Relaxed surfaces of Cs2Ti5O10 (Cmcm)

Miller indices refer to the conventional cell with roughly a = 14.9 Å, b = 5.2 Å, c = 14.3 Å. A slab's termination, or an adsorbate's site, needn't be the most stable one. Unless it was free, the lattice is the bulk crystal's, which may come from another functional.

A (001) slab (4 Cs, 20 O and 10 Ti atoms, net moment 4 μB), relaxed in r2SCAN:
34
Lattice="5.1666 0 0 2.5833 7.4562 0 0 0 30.6453" pbc="T T F"
Cs 4.423 1.589 8.485
O 3.46 0.12 10.716
O 3.471 3.062 10.734
O 6.034 4.521 10.721
O 3.439 6.051 10.726
O 0.868 1.566 10.813
Ti 2.568 4.54 11.578
Ti 5.144 6.134 11.705
Ti 5.167 0.073 11.82
Ti 2.593 1.528 11.834
Ti 5.181 3.123 11.835
O 4.279 4.55 12.714
O 6.889 6.038 12.71
O 4.313 1.621 12.807
O 1.709 3.131 12.763
O 1.712 0.07 12.875
Cs 3.331 5.546 15.268
Cs 0.748 1.91 15.378
O 6.896 5.835 17.839
O 4.295 7.386 17.771
O 4.306 1.419 17.935
O 1.695 2.906 17.931
O 4.293 4.326 17.883
Ti 2.598 4.333 18.81
Ti 5.176 5.928 18.811
Ti 2.584 7.383 18.825
Ti 2.561 1.322 18.94
Ti 5.151 2.916 19.068
O 3.451 5.89 19.832
O 0.856 1.405 19.919
O 3.451 2.935 19.925
O 6.054 4.394 19.912
O 6.043 7.336 19.93
Cs 7.006 5.867 22.161

A (001) slab (4 Cs, 20 O and 10 Ti atoms, net moment 3.9 μB), relaxed in r2SCAN with the first 12 atoms held:
34
Lattice="5.1666 0 0 2.5833 7.4562 0 0 0 28.1669" pbc="T T F"
Ti 0 0 11.756
Ti 2.583 1.419 11.756
Ti 5.167 3.016 11.756
Ti 2.583 4.44 11.756
Ti 5.167 6.037 11.756
O 4.301 1.495 12.748
O 6.884 5.961 12.748
O 1.699 0 12.844
O 1.703 3.004 12.761
O 4.286 4.452 12.761
Cs 0.735 1.89 15.323
Cs 3.318 5.566 15.323
Cs 4.441 1.906 8.37
Cs 7.024 5.551 8.37
O 3.469 0 10.633
O 0.856 1.491 10.736
O 3.448 3.006 10.719
O 6.031 4.451 10.719
O 3.44 5.966 10.736
O 1.742 0 17.791
O 4.363 1.492 17.867
O 1.78 3.025 17.87
O 4.363 4.431 17.87
O 6.946 5.964 17.867
Ti 2.664 1.454 18.792
Ti 5.247 6.002 18.792
Ti 0.053 0 18.969
Ti 5.227 3.025 18.959
Ti 2.643 4.432 18.959
O 3.524 0 19.821
O 0.933 1.48 19.801
O 3.521 2.991 19.846
O 6.105 4.466 19.846
O 3.516 5.976 19.801
